Relaxed structures: P3121 GeO2(10-11) on P3121 GaPO4(10-12)

2 cells of GeO2(10-11) on 1 of GaPO4(10-12), with [1-210] along [1-210]; the film is strained by −1.7% and −2.1% in the plane and +1.3% along its normal. The learned potential PET-MAD placed the film on the substrate, for up to three pairs of terminations. DFT then relaxed up to 6 Å on each side of the interface, with the rest of the substrate held and the rest of the film rigid, and the same atoms of each slab alone.

The interface (18 Ga, 36 Ge, 144 O and 18 P atoms), relaxed in r2SCAN+rVV10:
216
Lattice="4.8423 0 0 0 13.858 0 0 0 53.76" pbc="T T F"
O 4.545 3.395 6.578
O 3.987 0.604 7.705
O 1.042 12.638 7.688
P 3.883 3.861 7.794
O 4.039 5.474 7.902
O 2.362 3.64 7.978
O 3.94 10.271 8.243
P 0.245 13.81 8.394
Ga 0.553 11.266 8.739
O 1.285 0.82 9.123
Ga 1.339 2.66 9.082
O 4.514 3.381 9.155
Ga 3.363 6.279 9.281
O 3.338 8.084 9.27
P 3.199 9.589 9.395
O 1.724 10.024 9.415
O 4.498 12.77 9.618
O 1.719 5.833 9.922
O 3.863 10.054 10.72
O 1.839 2.99 10.854
O 4.416 5.927 11.148
Ga 3.556 13.248 11.137
O 3.6 1.192 11.226
P 1.1 6.368 11.201
O 1.146 7.889 11.203
O 1.867 12.585 11.404
P 2.663 2.225 11.868
Ga 0.152 9.248 11.916
O 1.787 5.778 12.433
O 4.468 12.459 12.532
O 3.561 3.264 12.59
Ga 3.517 5.095 12.609
O 1.246 10.503 12.601
P 1.093 12.027 12.614
O 1.773 1.484 12.889
O 4.077 8.337 13.187
O 1.656 12.543 13.941
O 4.194 5.538 14.238
Ga 1.096 1.927 14.518
O 1.139 3.758 14.537
P 3.514 8.853 14.514
O 3.668 10.377 14.526
O 2.047 8.421 14.595
O 4.245 1.305 14.745
P 0.236 4.78 15.233
Ga 2.65 11.709 15.233
O 4.245 8.256 15.721
O 2.047 1.139 15.87
O 1.139 5.802 15.928
Ga 1.096 7.633 15.947
O 3.668 13.041 15.939
P 3.514 0.708 15.952
O 4.194 4.022 16.228
O 1.656 10.875 16.525
O 4.077 1.223 17.279
O 1.773 8.076 17.576
Ga 3.517 4.465 17.857
O 3.561 6.296 17.876
O 4.468 10.96 17.934
P 1.093 11.391 17.852
O 1.246 12.915 17.865
O 1.823 3.843 18.083
Ga 0.229 0.389 18.571
P 2.657 7.318 18.571
O 1.823 10.794 19.059
O 4.468 3.677 19.209
O 1.246 1.721 19.278
P 1.093 3.246 19.29
O 3.561 8.34 19.267
Ga 3.517 10.171 19.286
O 1.773 6.56 19.566
O 4.077 13.413 19.863
O 1.656 3.761 20.617
O 4.194 10.614 20.915
P 3.514 0.071 21.191
O 3.668 1.595 21.203
Ga 1.096 7.004 21.195
O 1.139 8.834 21.214
O 2.034 13.56 21.383
O 4.244 6.434 21.479
Ga 2.643 2.933 21.916
P 0.315 9.925 21.878
O 1.305 10.955 22.415
O 4.26 13.296 22.37
O 2.035 6.171 22.532
O 3.702 4.247 22.58
P 3.511 5.771 22.656
Ga 1.098 12.732 22.734
O 4.3 9.286 22.963
O 1.645 2.264 23.329
O 4.041 6.245 24.013
O 1.895 8.923 24.273
Ga 3.552 9.636 24.547
O 1.275 12.654 24.57
P 1.143 2.823 24.673
O 4.476 2.571 24.831
O 1.353 4.328 24.756
O 3.474 13.702 24.882
O 3.334 11.29 25.217
Ga 0.213 5.625 25.401
P 2.566 12.587 25.403
P 1.281 8.347 25.543
O 1.549 6.864 25.659
O 4.643 8.689 25.68
Ga 3.527 1.386 25.802
O 1.846 2.103 25.842
O 2.073 9.047 26.682
O 2.18 12.822 26.901
O 4.335 5.721 27.066
O 4.139 0.658 27.357
O 1.694 4.447 28.061
O 4.223 11.562 28.058
Ge 0.563 5.748 28.427
Ge 2.277 8.609 28.389
Ge 3.254 12.979 28.429
O 3.977 8.738 28.712
Ge 4.8 1.435 28.825
O 1.673 1.682 28.832
O 4.063 3.023 28.797
O 1.649 7.08 28.83
Ge 2.366 3.287 29.134
O 1.555 10.028 29.072
Ge 4.682 10.3 29.145
O 4.213 0.062 29.695
O 2.046 12.627 29.702
O 4.463 5.571 29.896
O 2.016 3.757 30.77
O 4.273 10.679 30.794
Ge 2.303 12.941 31.428
O 4.079 2.068 31.562
Ge 4.726 5.998 31.574
O 1.581 8.965 31.552
O 1.479 0.575 31.887
O 3.939 7.515 31.968
Ge 3.079 3.389 32.107
O 1.538 6.183 32.085
Ge 0.59 10.318 32.054
O 3.845 13.084 32.252
O 1.628 11.655 32.398
Ge 4.698 0.721 32.505
Ge 2.292 7.706 32.505
O 4.105 4.712 32.57
O 2.066 3.007 33.459
O 4.487 9.936 33.459
O 4.488 1.217 34.181
O 2.067 8.146 34.181
O 4.113 6.478 34.986
O 1.691 13.407 34.986
Ge 2.338 3.442 35.134
Ge 4.76 10.371 35.134
Ge 0.669 0.852 35.545
O 1.579 4.976 35.49
Ge 3.09 7.781 35.545
O 4 11.905 35.49
O 4 3.655 35.603
O 1.579 10.585 35.603
Ge 4.759 5.189 35.957
Ge 2.337 12.118 35.957
O 1.702 2.148 36.103
O 4.123 9.077 36.103
O 4.487 0.491 36.909
O 2.066 7.42 36.909
O 4.488 5.63 37.631
O 2.067 12.559 37.631
O 1.691 3.962 38.437
O 4.113 10.891 38.437
Ge 4.76 0.925 38.584
Ge 2.338 7.854 38.584
O 4 2.46 38.94
O 1.579 9.389 38.94
Ge 0.669 5.265 38.995
Ge 3.09 12.194 38.995
O 1.579 1.139 39.053
O 4 8.068 39.053
Ge 2.337 2.673 39.407
Ge 4.759 9.602 39.407
O 1.702 6.56 39.553
O 4.123 13.489 39.553
O 4.487 4.903 40.36
O 2.066 11.832 40.36
O 2.067 3.113 41.081
O 4.488 10.042 41.081
O 4.113 1.446 41.887
O 1.691 8.374 41.887
Ge 4.721 5.389 42.005
Ge 2.3 12.318 42.005
O 3.894 6.877 42.281
O 1.472 13.806 42.281
Ge 3.01 2.646 42.46
Ge 0.589 9.575 42.46
O 1.504 5.56 42.577
O 3.925 12.489 42.577
Ge 4.717 0.179 42.947
Ge 2.295 7.108 42.947
O 4.042 4.065 43.095
O 1.621 10.994 43.095
O 1.901 2.225 43.699
O 4.322 9.154 43.699
O 4.323 0.799 44.506
O 1.902 7.729 44.506
Ge 4.326 4.446 45.048
O 3.798 6.053 45.005
Ge 1.905 11.375 45.048
O 1.377 12.982 45.005
O 1.157 4.241 45.314
O 3.578 11.17 45.314
Ge 1.929 2.66 45.417
Ge 4.35 9.589 45.417
O 3.543 3.15 45.869
O 1.122 10.079 45.869
Ge 0.235 0.143 46.029
Ge 2.656 7.072 46.029
O 1.319 1.483 46.476
O 3.741 8.412 46.476
O 1.68 6.398 47.168
O 4.101 13.327 47.168

The strained slab of P3121 GeO2(10-11) alone (36 Ge and 72 O atoms), relaxed in r2SCAN+rVV10:
108
Lattice="4.8423 0 0 0 13.858 0 0 0 33.6" pbc="T T F"
O 3.599 0.126 7.062
O 3.975 6.903 7.115
O 1.253 4.69 7.446
O 4.544 11.334 7.545
O 1.8 9.432 7.639
O 1.212 1.91 7.727
Ge 4.422 1.388 8.025
Ge 2.864 8.028 8.044
O 3.635 2.962 8.053
Ge 0.36 6.057 8.107
Ge 3.841 12.737 8.338
Ge 1.952 3.353 8.37
Ge 0.389 10.045 8.531
O 1.681 7.005 8.795
O 4.124 8.755 8.982
O 4.717 0.122 9.276
O 2.486 12.332 9.395
O 4.333 5.508 9.514
O 1.875 3.633 10.114
O 0.242 10.922 10.057
O 4.088 2.022 10.929
O 1.698 8.91 10.967
Ge 2.438 12.831 11.104
Ge 4.742 5.883 11.171
O 1.633 0.502 11.44
Ge 3.016 3.311 11.422
O 1.573 6.068 11.611
O 4.016 7.421 11.57
Ge 0.808 10.293 11.581
O 4.045 13.027 11.748
Ge 4.798 0.737 11.892
Ge 2.333 7.611 11.933
O 4.064 4.567 12.052
O 1.874 11.543 12.146
O 2.071 3.005 12.845
O 4.492 9.934 12.845
O 4.494 1.215 13.567
O 2.073 8.144 13.567
O 4.118 6.476 14.373
O 1.697 13.405 14.373
Ge 2.344 3.44 14.52
Ge 4.765 10.369 14.52
Ge 0.675 0.85 14.931
O 1.584 4.974 14.876
Ge 3.096 7.779 14.931
O 4.006 11.903 14.876
O 4.006 3.653 14.989
O 1.584 10.582 14.989
Ge 4.764 5.187 15.344
Ge 2.343 12.116 15.344
O 1.707 2.145 15.489
O 4.128 9.074 15.489
O 4.492 0.488 16.296
O 2.071 7.417 16.296
O 4.494 5.627 17.017
O 2.073 12.556 17.017
O 1.697 3.96 17.823
O 4.118 10.889 17.823
Ge 4.765 0.923 17.97
Ge 2.344 7.852 17.97
O 4.006 2.457 18.327
O 1.584 9.386 18.327
O 1.584 1.137 18.439
Ge 0.675 5.263 18.382
O 4.006 8.066 18.439
Ge 3.096 12.192 18.382
Ge 2.343 2.671 18.794
Ge 4.764 9.6 18.794
O 1.707 6.558 18.939
O 4.128 13.487 18.939
O 4.492 4.901 19.746
O 2.071 11.83 19.746
O 2.073 3.111 20.468
O 4.494 10.04 20.468
O 4.118 1.443 21.273
O 1.697 8.372 21.273
Ge 4.726 5.387 21.392
Ge 2.305 12.316 21.392
O 3.899 6.875 21.667
O 1.478 13.804 21.667
Ge 3.016 2.643 21.846
Ge 0.595 9.572 21.846
O 1.51 5.558 21.963
O 3.931 12.487 21.963
Ge 4.722 0.177 22.333
Ge 2.301 7.106 22.333
O 4.047 4.063 22.481
O 1.626 10.992 22.481
O 1.906 2.223 23.086
O 4.327 9.152 23.086
O 4.328 0.797 23.892
O 1.907 7.726 23.892
Ge 4.331 4.443 24.435
O 3.803 6.051 24.392
Ge 1.91 11.372 24.435
O 1.382 12.98 24.392
O 1.163 4.238 24.7
O 3.584 11.167 24.7
Ge 1.934 2.658 24.804
Ge 4.355 9.587 24.804
O 3.548 3.148 25.255
O 1.127 10.077 25.255
Ge 0.24 0.141 25.415
Ge 2.662 7.07 25.415
O 1.325 1.481 25.863
O 3.746 8.41 25.863
O 1.685 6.396 26.555
O 4.107 13.325 26.555
